Relaxed structures: KTaO3/Ca0.5Pb0.5SnO3 on Ca0.5Pb0.5SnO3(001)

Each layer is strained to the substrate's lattice, and an alloy is one ordered cell. In a superlattice, the layers' middles were held while the interfaces relaxed.

Bulk Ca0.5Pb0.5SnO3, strained in its (001) plane, started from a⁻a⁻c⁻ tilts (Ca0.5Pb0.5SnO3), relaxed in r2SCAN:
{"group": "P2/c", "cell": {"a": 5.676, "b": 5.676, "c": 8.023, "beta": 90.0}, "sites": [["Ca", "2e", 0, 0.4844, 0.25], ["O", "2e", 0, 0.1008, 0.75], ["O", "2f", 0.5, 0.4238, 0.75], ["O", "4g", 0.2424, 0.2572, 0.0529], ["O", "4g", 0.2426, 0.257, 0.4471], ["Pb", "2f", 0.5, 0.0207, 0.25], ["Sn", "2a", 0, 0, 0], ["Sn", "2b", 0.5, 0.5, 0]]}

A superlattice of the two layers (5 Ca, 13 K, 72 O, 6 Pb, 11 Sn and 13 Ta atoms), relaxed in r2SCAN:
120
Lattice="5.676 0 0 0 5.676 0 0 0 47.9671" pbc="T T T"
Sn 0.007 5.665 0.012
O 4.143 1.352 0.296
O 4.276 4.187 0.253
Pb 5.627 2.784 1.982
O 2.544 3.001 1.997
Ca 2.831 5.493 1.959
O 0.455 5.631 2.031
O 3.966 1.146 3.623
O 4.462 4.046 3.712
Sn 5.652 0.007 4.024
Sn 2.838 2.839 4.018
O 1.2 1.627 4.32
O 1.687 4.527 4.374
O 5.138 0.001 6.028
Ca 2.778 0.222 6.02
O 3.242 2.611 6.023
Pb 0.049 2.968 6.016
O 1.682 4.51 7.647
O 1.234 1.597 7.68
Sn 0 0 8.031
Sn 2.838 2.838 8.031
O 3.994 1.166 8.415
O 4.442 4.079 8.382
O 0.537 0.011 10.039
Pb 5.619 2.709 10.039
O 2.424 3.055 10.039
Ca 2.893 5.45 10.039
O 3.994 1.166 11.662
O 4.442 4.079 11.696
Sn 0 0 12.046
Sn 2.838 2.838 12.046
O 1.234 1.597 12.397
O 1.682 4.51 12.43
Ca 2.783 0.226 14.054
O 3.252 2.621 14.054
Pb 0.057 2.967 14.054
O 5.139 5.665 14.054
O 1.219 1.611 15.726
O 1.686 4.519 15.685
Sn 5.664 0.002 16.049
Sn 2.847 2.836 16.052
O 3.975 1.15 16.425
O 4.439 4.08 16.395
Ca 2.867 5.444 18.024
O 0.5 5.671 18.047
Pb 5.661 2.731 18.095
O 2.457 3.047 18.051
O 3.999 1.153 19.702
O 4.405 4.059 19.874
Sn 2.822 2.787 20.065
Sn 5.668 5.669 20.052
O 1.165 1.62 20.274
O 1.496 4.327 20.343
Pb 0.129 3.001 21.988
K 2.835 0.041 22.096
O 2.964 2.782 22.143
O 5.516 5.649 22.145
O 1.399 4.228 24.026
Ta 5.67 0.087 24.094
O 1.401 1.412 24.06
Ta 2.875 2.904 24.098
O 4.248 1.411 24.183
O 4.241 4.252 24.162
K 2.828 0.018 26.098
O 2.798 2.838 26.086
K 0.006 2.863 26.098
O 0.036 5.661 26.085
Ta 5.664 0.007 28.069
O 1.419 1.421 28.081
O 4.26 1.42 28.055
Ta 2.822 2.845 28.071
O 1.422 4.258 28.085
O 4.257 4.259 28.062
K 2.835 0.002 30.057
O 5.671 0.001 30.055
O 2.844 2.836 30.055
K 5.671 2.84 30.057
Ta 0 0 32.04
O 1.419 1.419 32.04
O 4.257 1.419 32.04
Ta 2.838 2.838 32.04
O 1.419 4.257 32.04
O 4.257 4.257 32.04
O 0 0 34.031
K 2.838 0 34.031
K 0 2.838 34.031
O 2.838 2.838 34.031
Ta 0 0 36.021
O 1.419 1.419 36.021
O 4.257 1.419 36.021
Ta 2.838 2.838 36.021
O 1.419 4.257 36.021
O 4.257 4.257 36.021
O 0 0 38.012
K 2.838 0 38.012
K 0 2.838 38.012
O 2.838 2.838 38.012
Ta 0.004 0.001 40.011
O 1.423 1.421 39.997
O 4.258 1.421 40.008
Ta 2.84 2.839 39.994
O 1.422 4.256 39.995
O 4.258 4.256 40.006
K 2.84 0 41.989
K 0.008 2.839 41.989
O 2.823 2.842 41.993
O 0.024 5.675 41.99
O 4.263 1.428 43.938
O 4.261 4.257 43.949
Ta 5.674 0 44.003
O 1.432 1.426 44.009
Ta 2.852 2.836 43.961
O 1.431 4.255 44.018
O 5.582 0.016 45.94
K 2.841 0.002 45.955
K 0.007 2.848 45.958
O 2.961 2.822 45.992
O 1.407 1.488 47.91
Ta 2.791 2.822 47.944
O 1.526 4.293 47.863
